Relaxed structures from a DFT study of N at the coincidence interface of Cu(111) with β-Si3N4(0001)

They can include metastable forms and reference structures, such as a clean host or a free molecule. Learned potentials proposed many of the starting structures, and made any amorphous part.

A slab (Cu60N33Si24), relaxed in r2SCAN with the first 23 atoms held:
117
Lattice="7.5849 0 0 -3.7924 6.5687 0 0 0 37.65" pbc="T T F"
N 2.398 0.211 15.464
N 6.218 1.977 15.464
Si 0.215 2.674 15.516
N 0.006 4.386 15.549
N 2.779 4.402 15.464
Si -1.581 5.061 15.516
Si 1.384 5.423 15.516
Si 2.376 1.151 16.909
Si 5.415 1.488 16.909
N 1.024 2.183 16.947
N 3.798 2.197 16.91
Si 3.604 3.951 16.909
N -2.411 4.607 16.947
N 1.406 6.37 16.947
Cu 0.073 2.856 18.585
Cu -1.353 5.094 18.585
Cu 1.298 5.21 18.585
Cu 3.698 0.677 18.944
Cu 5.165 2.87 18.944
Cu 2.532 3.043 18.944
Cu 1.276 0.68 18.962
Cu 6.373 0.77 18.962
Cu 3.747 5.14 18.962
N -0.295 4.697 6.116
N 0.412 5.639 6.079
Si 0.391 1.78 6.668
Si -2.436 5.332 6.707
N 1.62 0.447 6.787
N 6.328 1.182 6.762
N 3.331 4.92 6.753
Si 2.075 6.058 6.844
N 3.769 2.196 7.992
Si 2.334 1.218 8.187
Si 5.341 1.485 8.216
N 1.01 2.333 8.231
Si 3.634 3.92 8.19
N -2.317 4.502 8.24
N 1.306 6.347 8.341
N 2.368 0.242 9.622
N 6.181 1.984 9.641
N 2.799 4.387 9.638
Si 0.172 2.707 9.665
N -0.004 4.399 9.716
Si -1.562 5.079 9.664
Si 1.381 5.381 9.723
Si 2.392 1.172 11.103
Si 5.378 1.508 11.118
N 0.989 2.182 11.108
N 3.791 2.191 11.068
Si 3.605 3.91 11.112
N -2.411 4.633 11.113
N 1.429 6.355 11.145
N 2.387 0.228 12.554
N 6.202 1.975 12.563
Si 0.202 2.675 12.582
N 0.004 4.389 12.589
N 2.791 4.391 12.562
Si -1.582 5.073 12.581
Si 1.392 5.414 12.601
Si 2.406 1.167 14.021
Si 5.383 1.51 14.026
N 1.007 2.182 14.027
N 3.797 2.195 14.026
Si 3.603 3.912 14.025
N -2.406 4.62 14.029
N 1.415 6.359 14.037
Cu 0.005 4.386 20.652
Cu -1.215 2.215 20.941
Cu 1.266 2.209 20.925
Cu -2.512 4.383 20.926
Cu 2.494 4.415 20.941
Cu -1.266 6.527 20.941
Cu 1.258 6.567 20.927
Cu 0.004 0.008 20.981
Cu 3.797 2.197 20.958
Cu 0.002 1.476 23.006
Cu 2.522 1.459 22.987
Cu 5.067 1.47 22.989
Cu -1.251 3.669 22.96
Cu 1.244 3.668 22.956
Cu 3.783 3.668 22.988
Cu -2.527 5.842 23.007
Cu -0.002 5.83 22.959
Cu 2.52 5.849 23.005
Cu 3.791 0.735 25.037
Cu -0.003 2.935 25.05
Cu 2.516 2.929 25.035
Cu 5.053 2.936 25.037
Cu 1.253 5.119 25.049
Cu 1.254 0.74 25.062
Cu 6.319 0.736 25.062
Cu -1.266 5.115 25.051
Cu 3.79 5.124 25.061
Cu 2.519 0.01 27.103
Cu 5.047 0.009 27.11
Cu 7.574 0.012 27.141
Cu -1.272 2.204 27.1
Cu 1.253 2.204 27.111
Cu 3.782 2.201 27.096
Cu -2.535 4.393 27.112
Cu -0.01 4.39 27.124
Cu 2.517 4.392 27.1
Cu 2.497 1.463 29.137
Cu 5.06 1.464 29.137
Cu 3.777 3.682 29.137
Cu -0.016 1.51 29.185
Cu -1.263 3.672 29.186
Cu 1.234 3.674 29.188
Cu -2.512 5.837 29.184
Cu -0.015 5.834 29.186
Cu 2.483 5.832 29.187
Cu 1.248 0.743 31.134
Cu 6.308 0.74 31.136
Cu 3.779 0.784 31.123
Cu 2.553 2.91 31.124
Cu 5.005 2.91 31.123
Cu 3.781 5.124 31.135

A slab (Cu60N32Si24), relaxed in r2SCAN with the first 23 atoms held:
116
Lattice="7.5849 0 0 -3.7924 6.5687 0 0 0 37.65" pbc="T T F"
N 2.398 0.211 15.464
N 6.218 1.977 15.464
Si 0.215 2.674 15.516
N 0.006 4.386 15.549
N 2.779 4.402 15.464
Si -1.581 5.061 15.516
Si 1.384 5.423 15.516
Si 2.376 1.151 16.909
Si 5.415 1.488 16.909
N 1.024 2.183 16.947
N 3.798 2.197 16.91
Si 3.604 3.951 16.909
N -2.411 4.607 16.947
N 1.406 6.37 16.947
Cu 0.073 2.856 18.585
Cu -1.353 5.094 18.585
Cu 1.298 5.21 18.585
Cu 3.698 0.677 18.944
Cu 5.165 2.87 18.944
Cu 2.532 3.043 18.944
Cu 1.276 0.68 18.962
Cu 6.373 0.77 18.962
Cu 3.747 5.14 18.962
N -0.114 4.989 6.22
N 6.388 1.508 6.726
N 2.771 4.564 6.739
N 1.764 0.45 6.805
Si 1.342 5.309 6.905
Si -1.529 5.4 6.868
Si 0.36 1.389 7.073
N 3.869 2.253 8.031
Si 5.422 1.473 8.111
Si 3.595 3.997 8.061
N -2.333 4.62 8.155
Si 2.504 1.277 8.263
N 1.084 2.254 8.328
N 1.222 6.364 8.285
N 6.209 1.948 9.635
N 2.836 4.434 9.624
N 2.414 0.241 9.662
Si 0.178 2.696 9.704
N 0.009 4.395 9.675
Si -1.561 5.083 9.662
Si 1.403 5.414 9.697
Si 2.411 1.179 11.126
Si 5.384 1.514 11.096
N 1.006 2.189 11.143
N 3.797 2.205 11.085
Si 3.606 3.925 11.084
N -2.396 4.628 11.107
N 1.42 6.362 11.143
N 2.391 0.226 12.571
N 6.204 1.974 12.563
Si 0.202 2.676 12.594
N 0.01 4.39 12.594
N 2.803 4.404 12.557
Si -1.574 5.072 12.578
Si 1.399 5.418 12.589
Si 2.409 1.171 14.023
Si 5.382 1.51 14.016
N 1.009 2.184 14.041
N 3.797 2.198 14.04
Si 3.604 3.915 14.013
N -2.401 4.619 14.032
N 1.415 6.359 14.04
Cu 0.005 4.387 20.654
Cu -1.215 2.215 20.94
Cu 1.266 2.21 20.926
Cu -2.511 4.383 20.926
Cu 2.495 4.416 20.94
Cu -1.266 6.528 20.939
Cu 1.258 6.567 20.927
Cu 0.004 0.008 20.981
Cu 3.797 2.197 20.958
Cu 0.002 1.477 23.006
Cu 2.522 1.46 22.987
Cu 5.067 1.471 22.989
Cu -1.25 3.67 22.959
Cu 1.245 3.669 22.956
Cu 3.783 3.669 22.988
Cu -2.527 5.843 23.007
Cu -0.001 5.831 22.959
Cu 2.52 5.85 23.005
Cu 3.792 0.737 25.037
Cu -0.002 2.937 25.049
Cu 2.516 2.93 25.035
Cu 5.054 2.938 25.036
Cu 1.253 5.12 25.049
Cu 1.254 0.742 25.061
Cu 6.319 0.737 25.062
Cu -1.265 5.116 25.051
Cu 3.79 5.125 25.061
Cu 2.52 0.011 27.103
Cu 5.048 0.011 27.11
Cu 7.575 0.013 27.141
Cu -1.271 2.205 27.1
Cu 1.253 2.206 27.111
Cu 3.783 2.202 27.096
Cu -2.534 4.394 27.112
Cu -0.01 4.392 27.124
Cu 2.517 4.394 27.1
Cu 2.498 1.464 29.137
Cu 5.061 1.466 29.137
Cu 3.777 3.684 29.137
Cu -0.015 1.512 29.185
Cu -1.262 3.674 29.186
Cu 1.235 3.676 29.188
Cu -2.511 5.839 29.184
Cu -0.015 5.836 29.186
Cu 2.483 5.834 29.187
Cu 1.248 0.745 31.134
Cu 6.309 0.742 31.135
Cu 3.78 0.786 31.123
Cu 2.554 2.912 31.123
Cu 5.005 2.912 31.122
Cu 3.782 5.126 31.135

A slab (Cu60N33Si24), relaxed in r2SCAN with the first 23 atoms held:
117
Lattice="7.5849 0 0 -3.7924 6.5687 0 0 0 37.65" pbc="T T F"
N 2.398 0.211 15.464
N 6.218 1.977 15.464
Si 0.215 2.674 15.516
N 0.006 4.386 15.549
N 2.779 4.402 15.464
Si -1.581 5.061 15.516
Si 1.384 5.423 15.516
Si 2.376 1.151 16.909
Si 5.415 1.488 16.909
N 1.024 2.183 16.947
N 3.798 2.197 16.91
Si 3.604 3.951 16.909
N -2.411 4.607 16.947
N 1.406 6.37 16.947
Cu 0.073 2.856 18.585
Cu -1.353 5.094 18.585
Cu 1.298 5.21 18.585
Cu 3.698 0.677 18.944
Cu 5.165 2.87 18.944
Cu 2.532 3.043 18.944
Cu 1.276 0.68 18.962
Cu 6.373 0.77 18.962
Cu 3.747 5.14 18.962
N 0.006 4.386 6.495
N 2.367 0.26 6.711
N 6.191 1.925 6.711
N 2.837 4.405 6.711
Si -0.025 2.71 6.966
Si 1.473 5.197 6.966
Si -1.43 5.251 6.965
Si 2.403 1.184 8.115
Si 5.373 1.495 8.115
Si 3.619 3.911 8.115
N 3.798 2.197 8.156
N 1.031 2.269 8.217
N -2.34 4.557 8.217
N 1.327 6.332 8.217
N 2.35 0.248 9.639
N 6.21 1.916 9.639
N 0.006 4.386 9.643
N 2.835 4.425 9.639
Si 0.184 2.659 9.694
Si -1.579 5.095 9.694
Si 1.413 5.404 9.694
Si 2.412 1.17 11.1
Si 5.38 1.509 11.1
N 1.013 2.193 11.131
N 3.798 2.197 11.111
Si 3.603 3.911 11.1
N -2.397 4.611 11.13
N 1.402 6.355 11.13
N 2.387 0.226 12.563
N 6.211 1.96 12.563
Si 0.203 2.672 12.587
N 0.006 4.386 12.588
N 2.797 4.404 12.563
Si -1.577 5.072 12.588
Si 1.392 5.414 12.587
Si 2.409 1.169 14.017
Si 5.383 1.507 14.017
N 1.01 2.185 14.037
N 3.798 2.197 14.044
Si 3.603 3.913 14.017
N -2.403 4.617 14.037
N 1.41 6.357 14.037
Cu 0.002 4.389 20.645
Cu 5.049 0 20.927
Cu -1.218 2.214 20.946
Cu 1.264 2.21 20.93
Cu -2.511 4.383 20.926
Cu 2.489 4.417 20.938
Cu -1.268 6.529 20.94
Cu 0.003 0.011 20.979
Cu 3.796 2.199 20.962
Cu -0.003 1.475 23.015
Cu 2.518 1.459 22.993
Cu 5.061 1.47 22.997
Cu -1.253 3.672 22.961
Cu 1.237 3.67 22.955
Cu 3.779 3.673 22.986
Cu -2.532 5.848 23.002
Cu -0.005 5.831 22.958
Cu 2.517 5.855 23.001
Cu 3.784 0.732 25.049
Cu 2.51 2.933 25.032
Cu 5.043 2.94 25.033
Cu -1.28 5.126 25.04
Cu 1.251 5.129 25.038
Cu 1.249 0.744 25.078
Cu 6.308 0.74 25.079
Cu -0.01 2.939 25.054
Cu 3.783 5.138 25.059
Cu 2.509 0.004 27.135
Cu 5.038 0.005 27.145
Cu 1.237 2.209 27.118
Cu 3.773 2.19 27.096
Cu 6.308 2.207 27.111
Cu -0.021 4.437 27.076
Cu 2.522 4.4 27.085
Cu 5.024 4.399 27.098
Cu -0.018 0.046 27.181
Cu 2.446 1.448 29.14
Cu 5.086 1.455 29.143
Cu -1.243 3.736 29.082
Cu 1.198 3.74 29.078
Cu 3.765 3.6 29.153
Cu -2.558 5.797 29.193
Cu 2.514 5.8 29.19
Cu -0.025 1.612 29.367
Cu -0.023 5.919 29.352
Cu 2.007 2.885 31.12
Cu 5.498 2.904 31.123
Cu 1.22 0.532 31.169
Cu 6.294 0.541 31.166
Cu 3.763 1.205 31.193
Cu 3.756 4.931 31.238
N 3.748 3.121 31.754

A slab (Cu60N33Si24), relaxed in r2SCAN with the first 23 atoms held:
117
Lattice="7.5849 0 0 -3.7924 6.5687 0 0 0 37.65" pbc="T T F"
N 2.398 0.211 15.464
N 6.218 1.977 15.464
Si 0.215 2.674 15.516
N 0.006 4.386 15.549
N 2.779 4.402 15.464
Si -1.581 5.061 15.516
Si 1.384 5.423 15.516
Si 2.376 1.151 16.909
Si 5.415 1.488 16.909
N 1.024 2.183 16.947
N 3.798 2.197 16.91
Si 3.604 3.951 16.909
N -2.411 4.607 16.947
N 1.406 6.37 16.947
Cu 0.073 2.856 18.585
Cu -1.353 5.094 18.585
Cu 1.298 5.21 18.585
Cu 3.698 0.677 18.944
Cu 5.165 2.87 18.944
Cu 2.532 3.043 18.944
Cu 1.276 0.68 18.962
Cu 6.373 0.77 18.962
Cu 3.747 5.14 18.962
N 0.006 4.386 6.495
N 2.367 0.26 6.712
N 6.191 1.925 6.712
N 2.837 4.404 6.712
Si -0.025 2.71 6.966
Si 1.473 5.197 6.966
Si -1.43 5.251 6.966
Si 2.404 1.184 8.115
Si 5.373 1.495 8.115
Si 3.619 3.911 8.115
N 3.798 2.197 8.156
N 1.031 2.269 8.217
N -2.34 4.557 8.217
N 1.327 6.332 8.217
N 2.35 0.248 9.64
N 6.21 1.916 9.64
N 0.006 4.386 9.643
N 2.835 4.425 9.64
Si 0.184 2.659 9.694
Si -1.579 5.095 9.694
Si 1.413 5.404 9.694
Si 2.412 1.17 11.1
Si 5.38 1.509 11.1
N 1.013 2.193 11.131
N 3.798 2.197 11.11
Si 3.603 3.911 11.1
N -2.397 4.611 11.131
N 1.402 6.355 11.131
N 2.387 0.226 12.563
N 6.211 1.96 12.563
Si 0.203 2.672 12.588
N 0.006 4.386 12.588
N 2.797 4.404 12.563
Si -1.577 5.072 12.588
Si 1.392 5.414 12.588
Si 2.409 1.169 14.017
Si 5.383 1.508 14.017
N 1.011 2.185 14.037
N 3.798 2.197 14.043
Si 3.603 3.913 14.017
N -2.403 4.617 14.037
N 1.41 6.357 14.037
Cu -0.001 4.393 20.649
Cu 5.047 0.006 20.927
Cu -1.219 2.223 20.94
Cu 1.26 2.218 20.93
Cu -2.517 4.389 20.927
Cu 2.486 4.423 20.937
Cu -1.271 6.537 20.942
Cu 0.001 0.013 20.982
Cu 3.791 2.204 20.956
Cu -0.007 1.487 23.008
Cu 2.515 1.473 22.992
Cu 5.059 1.483 22.986
Cu -1.258 3.681 22.959
Cu 1.236 3.681 22.96
Cu 3.774 3.681 22.986
Cu -0.009 5.84 22.956
Cu -2.534 5.854 23.011
Cu 2.512 5.862 23.003
Cu 3.783 0.752 25.033
Cu 2.502 2.95 25.044
Cu 5.037 2.955 25.035
Cu 1.239 5.139 25.049
Cu 1.241 0.762 25.066
Cu 6.303 0.757 25.061
Cu -0.02 2.954 25.053
Cu -1.277 5.133 25.052
Cu 3.769 5.144 25.062
Cu -0.027 0.049 27.145
Cu 2.508 0.04 27.099
Cu 5.039 0.028 27.109
Cu 1.229 2.232 27.116
Cu 3.763 2.215 27.098
Cu 6.288 2.223 27.11
Cu -0.016 4.41 27.128
Cu 2.494 4.408 27.122
Cu 5.026 4.423 27.101
Cu 3.799 3.68 29.147
Cu 2.48 1.481 29.152
Cu 5.032 1.46 29.151
Cu -0.087 1.554 29.23
Cu -1.31 3.726 29.155
Cu 2.512 5.842 29.179
Cu -2.526 5.865 29.172
Cu -0.029 5.87 29.16
Cu 1.221 3.748 29.252
N 1.097 2.383 30.584
Cu 3.805 0.717 31.144
Cu 1.198 0.632 31.222
Cu 6.246 0.565 31.186
Cu 5.103 2.835 31.157
Cu 3.91 5.051 31.17
Cu 2.72 2.929 31.266

A slab (Cu59N33Si24), relaxed in r2SCAN with the first 23 atoms held:
116
Lattice="7.5849 0 0 -3.7924 6.5687 0 0 0 37.65" pbc="T T F"
N 2.398 0.211 15.464
N 6.218 1.977 15.464
Si 0.215 2.674 15.516
N 0.006 4.386 15.549
N 2.779 4.402 15.464
Si -1.581 5.061 15.516
Si 1.384 5.423 15.516
Si 2.376 1.151 16.909
Si 5.415 1.488 16.909
N 1.024 2.183 16.947
N 3.798 2.197 16.91
Si 3.604 3.951 16.909
N -2.411 4.607 16.947
N 1.406 6.37 16.947
Cu 0.073 2.856 18.585
Cu -1.353 5.094 18.585
Cu 1.298 5.21 18.585
Cu 3.698 0.677 18.944
Cu 5.165 2.87 18.944
Cu 2.532 3.043 18.944
Cu 1.276 0.68 18.962
Cu 6.373 0.77 18.962
Cu 3.747 5.14 18.962
N 0.006 4.386 6.496
N 2.367 0.26 6.712
N 6.191 1.925 6.712
N 2.837 4.404 6.712
Si -0.025 2.71 6.966
Si 1.473 5.197 6.966
Si -1.43 5.251 6.966
Si 2.403 1.184 8.115
Si 5.373 1.495 8.115
Si 3.619 3.911 8.115
N 3.798 2.196 8.156
N 1.031 2.269 8.218
N -2.34 4.557 8.218
N 1.327 6.332 8.218
N 2.35 0.248 9.64
N 6.21 1.916 9.64
N 0.006 4.386 9.644
N 2.835 4.425 9.64
Si 0.184 2.659 9.694
Si -1.579 5.095 9.694
Si 1.413 5.404 9.694
Si 2.412 1.17 11.1
Si 5.38 1.509 11.1
N 1.013 2.193 11.131
N 3.798 2.196 11.111
Si 3.603 3.91 11.1
N -2.397 4.611 11.131
N 1.402 6.355 11.131
N 2.387 0.226 12.563
N 6.211 1.96 12.563
Si 0.203 2.672 12.588
N 0.006 4.386 12.589
N 2.797 4.404 12.563
Si -1.577 5.072 12.588
Si 1.392 5.414 12.588
Si 2.409 1.169 14.017
Si 5.383 1.507 14.017
N 1.01 2.185 14.037
N 3.798 2.196 14.044
Si 3.603 3.913 14.017
N -2.403 4.617 14.037
N 1.41 6.357 14.037
Cu 0.004 4.393 20.648
Cu 5.05 0.005 20.928
Cu -1.215 2.218 20.94
Cu 1.267 2.215 20.927
Cu -2.511 4.388 20.928
Cu 2.492 4.42 20.936
Cu -1.266 6.532 20.944
Cu 0.006 0.011 20.982
Cu 3.798 2.204 20.961
Cu 0.003 1.484 23.004
Cu 2.523 1.467 22.991
Cu 5.064 1.479 22.994
Cu -1.248 3.678 22.957
Cu 1.244 3.679 22.955
Cu 3.781 3.68 22.988
Cu 0.002 5.838 22.966
Cu -2.526 5.852 23.01
Cu 2.519 5.859 23.001
Cu 2.516 2.943 25.039
Cu 0 2.955 25.045
Cu 5.047 2.954 25.029
Cu 3.792 0.747 25.051
Cu 1.256 0.756 25.066
Cu 6.316 0.75 25.057
Cu -1.266 5.13 25.05
Cu 1.265 5.134 25.06
Cu 3.784 5.141 25.063
Cu -0.015 0.049 27.14
Cu 2.521 0.012 27.112
Cu 5.048 0.023 27.134
Cu -1.28 2.222 27.074
Cu 1.235 2.229 27.112
Cu 3.781 2.225 27.111
Cu 0.017 4.446 27.11
Cu 2.539 4.384 27.139
Cu 5.019 4.413 27.109
Cu -1.221 3.764 29.036
Cu 2.448 1.479 29.09
Cu 5.085 1.463 29.12
Cu -0.058 1.569 29.244
Cu 1.226 3.696 29.198
Cu 2.516 5.803 29.16
Cu -2.529 5.861 29.164
Cu 3.776 3.606 29.321
Cu -0.01 5.944 29.36
Cu 6.287 0.56 31.132
Cu 1.243 0.749 31.104
Cu 3.658 1.536 31.12
Cu 5.819 2.901 31.122
Cu 3.893 5.165 31.235
N 4.045 3.344 31.319

A slab (Cu59N33Si24), relaxed in r2SCAN with the first 23 atoms held:
116
Lattice="7.5849 0 0 -3.7924 6.5687 0 0 0 37.65" pbc="T T F"
N 2.398 0.211 15.464
N 6.218 1.977 15.464
Si 0.215 2.674 15.516
N 0.006 4.386 15.549
N 2.779 4.402 15.464
Si -1.581 5.061 15.516
Si 1.384 5.423 15.516
Si 2.376 1.151 16.909
Si 5.415 1.488 16.909
N 1.024 2.183 16.947
N 3.798 2.197 16.91
Si 3.604 3.951 16.909
N -2.411 4.607 16.947
N 1.406 6.37 16.947
Cu 0.073 2.856 18.585
Cu -1.353 5.094 18.585
Cu 1.298 5.21 18.585
Cu 3.698 0.677 18.944
Cu 5.165 2.87 18.944
Cu 2.532 3.043 18.944
Cu 1.276 0.68 18.962
Cu 6.373 0.77 18.962
Cu 3.747 5.14 18.962
N 0.006 4.386 6.497
N 2.367 0.259 6.713
N 6.192 1.925 6.713
N 2.837 4.405 6.713
Si -0.025 2.71 6.967
Si 1.473 5.198 6.967
Si -1.431 5.251 6.967
Si 2.404 1.183 8.117
Si 5.373 1.495 8.117
Si 3.619 3.911 8.117
N 3.798 2.196 8.157
N 1.031 2.269 8.219
N -2.34 4.557 8.219
N 1.327 6.332 8.219
N 2.35 0.248 9.641
N 6.21 1.916 9.641
N 0.006 4.386 9.645
N 2.835 4.425 9.641
Si 0.184 2.659 9.695
Si -1.579 5.095 9.695
Si 1.413 5.404 9.695
Si 2.412 1.17 11.101
Si 5.38 1.509 11.101
N 1.013 2.193 11.132
N 3.798 2.196 11.111
Si 3.603 3.91 11.101
N -2.397 4.61 11.132
N 1.402 6.355 11.132
N 2.387 0.226 12.563
N 6.211 1.96 12.563
Si 0.203 2.672 12.588
N 0.006 4.386 12.589
N 2.797 4.404 12.563
Si -1.577 5.072 12.588
Si 1.392 5.414 12.588
Si 2.409 1.169 14.017
Si 5.383 1.508 14.017
N 1.01 2.185 14.038
N 3.798 2.196 14.043
Si 3.603 3.913 14.017
N -2.403 4.617 14.038
N 1.41 6.357 14.038
Cu 0.004 4.386 20.652
Cu -1.218 2.215 20.942
Cu 1.266 2.208 20.924
Cu -2.51 4.382 20.928
Cu 2.493 4.414 20.94
Cu -1.266 6.53 20.95
Cu 1.257 6.563 20.926
Cu 0.006 0.006 20.979
Cu 3.796 2.196 20.958
Cu 0.003 1.47 23.002
Cu 2.521 1.461 22.996
Cu 5.065 1.468 22.987
Cu -1.247 3.667 22.963
Cu 1.245 3.663 22.953
Cu 3.783 3.667 22.985
Cu -2.528 5.84 23.012
Cu 0.001 5.827 22.968
Cu 2.521 5.847 22.999
Cu 3.785 0.738 25.047
Cu 6.31 0.731 25.049
Cu 0.003 2.924 25.048
Cu 2.521 2.928 25.047
Cu 5.046 2.938 25.032
Cu 1.258 5.107 25.042
Cu 1.252 0.74 25.072
Cu -1.267 5.112 25.059
Cu 3.789 5.119 25.061
Cu 2.499 0.013 27.123
Cu 7.555 0 27.124
Cu 1.3 2.198 27.126
Cu 3.779 2.189 27.134
Cu 6.295 2.201 27.067
Cu -2.533 4.406 27.137
Cu -0.004 4.362 27.111
Cu 2.528 4.392 27.111
Cu 1.232 6.555 27.097
Cu 5.101 1.445 29.121
Cu 0.021 1.545 29.066
Cu -0.064 5.738 29.133
Cu -1.277 3.601 29.189
Cu 3.784 3.644 29.158
Cu 1.29 3.653 29.181
Cu 2.451 5.839 29.185
Cu -2.641 5.943 29.251
Cu 2.542 1.494 29.384
N -1.147 6.55 30.588
Cu 6.646 0.753 31.094
Cu 4.351 0.35 31.192
Cu 4.934 2.731 31.159
Cu -1.701 4.91 31.239
Cu 3.468 4.888 31.16

A slab (Cu59N33Si24), relaxed in r2SCAN with the first 23 atoms held:
116
Lattice="7.5849 0 0 -3.7924 6.5687 0 0 0 37.65" pbc="T T F"
N 2.398 0.211 15.464
N 6.218 1.977 15.464
Si 0.215 2.674 15.516
N 0.006 4.386 15.549
N 2.779 4.402 15.464
Si -1.581 5.061 15.516
Si 1.384 5.423 15.516
Si 2.376 1.151 16.909
Si 5.415 1.488 16.909
N 1.024 2.183 16.947
N 3.798 2.197 16.91
Si 3.604 3.951 16.909
N -2.411 4.607 16.947
N 1.406 6.37 16.947
Cu 0.073 2.856 18.585
Cu -1.353 5.094 18.585
Cu 1.298 5.21 18.585
Cu 3.698 0.677 18.944
Cu 5.165 2.87 18.944
Cu 2.532 3.043 18.944
Cu 1.276 0.68 18.962
Cu 6.373 0.77 18.962
Cu 3.747 5.14 18.962
N 0.006 4.386 6.497
N 2.367 0.26 6.712
N 6.191 1.925 6.712
N 2.837 4.405 6.712
Si -0.025 2.71 6.967
Si 1.473 5.197 6.967
Si -1.43 5.251 6.967
Si 2.404 1.184 8.116
Si 5.373 1.495 8.116
Si 3.619 3.911 8.116
N 3.798 2.196 8.157
N 1.031 2.269 8.218
N -2.34 4.557 8.218
N 1.327 6.332 8.218
N 2.35 0.248 9.64
N 6.21 1.916 9.64
N 0.006 4.386 9.644
N 2.835 4.425 9.64
Si 0.184 2.659 9.695
Si -1.579 5.095 9.695
Si 1.413 5.404 9.695
Si 2.412 1.17 11.101
Si 5.38 1.509 11.101
N 1.013 2.193 11.132
N 3.798 2.196 11.111
Si 3.603 3.91 11.101
N -2.397 4.61 11.132
N 1.402 6.355 11.132
N 2.387 0.226 12.563
N 6.211 1.96 12.563
Si 0.203 2.672 12.588
N 0.006 4.386 12.589
N 2.797 4.404 12.563
Si -1.577 5.072 12.588
Si 1.392 5.414 12.588
Si 2.41 1.169 14.017
Si 5.383 1.508 14.017
N 1.011 2.185 14.038
N 3.798 2.196 14.044
Si 3.603 3.913 14.017
N -2.403 4.617 14.038
N 1.41 6.357 14.038
Cu 0.008 4.384 20.65
Cu -1.21 2.21 20.937
Cu 1.269 2.204 20.927
Cu -2.51 4.379 20.929
Cu 2.498 4.414 20.939
Cu -1.265 6.526 20.943
Cu 1.263 6.563 20.923
Cu 0.007 0.004 20.983
Cu 3.797 2.195 20.96
Cu -1.236 3.66 22.948
Cu 0.012 5.818 22.949
Cu 0.013 1.467 23.011
Cu 2.526 1.454 22.996
Cu 5.077 1.463 22.98
Cu 1.259 3.658 22.953
Cu 3.787 3.664 22.995
Cu -2.522 5.837 23.015
Cu 2.531 5.84 23.009
Cu 3.8 0.724 25.012
Cu 0.022 2.923 25.042
Cu 5.064 2.93 25.009
Cu -1.251 5.102 25.032
Cu 1.273 5.098 25.042
Cu 1.256 0.734 25.092
Cu 6.334 0.723 25.058
Cu 2.518 2.925 25.065
Cu 3.793 5.121 25.092
Cu -1.237 2.199 27.049
Cu 3.798 2.187 27.062
Cu -2.515 4.378 27.083
Cu 0.029 4.362 27.094
Cu 1.274 6.54 27.064
Cu -1.257 6.56 27.073
Cu 7.553 0.02 27.24
Cu 1.245 2.175 27.2
Cu 2.534 4.403 27.187
Cu 5.108 1.437 28.972
Cu 2.571 1.412 29.129
Cu 3.851 3.636 29.128
Cu -1.176 3.654 29.112
Cu -2.469 5.805 29.128
Cu 0.032 5.761 29.112
Cu 1.332 3.611 29.269
Cu 0.06 1.454 29.6
Cu 2.558 5.795 29.58
N 6.074 0.869 30.632
Cu 4.253 0.498 31.096
Cu 5.474 2.636 31.095
Cu 2.975 2.656 31.146
Cu 1.874 0.363 31.168
Cu 4.398 4.766 31.164
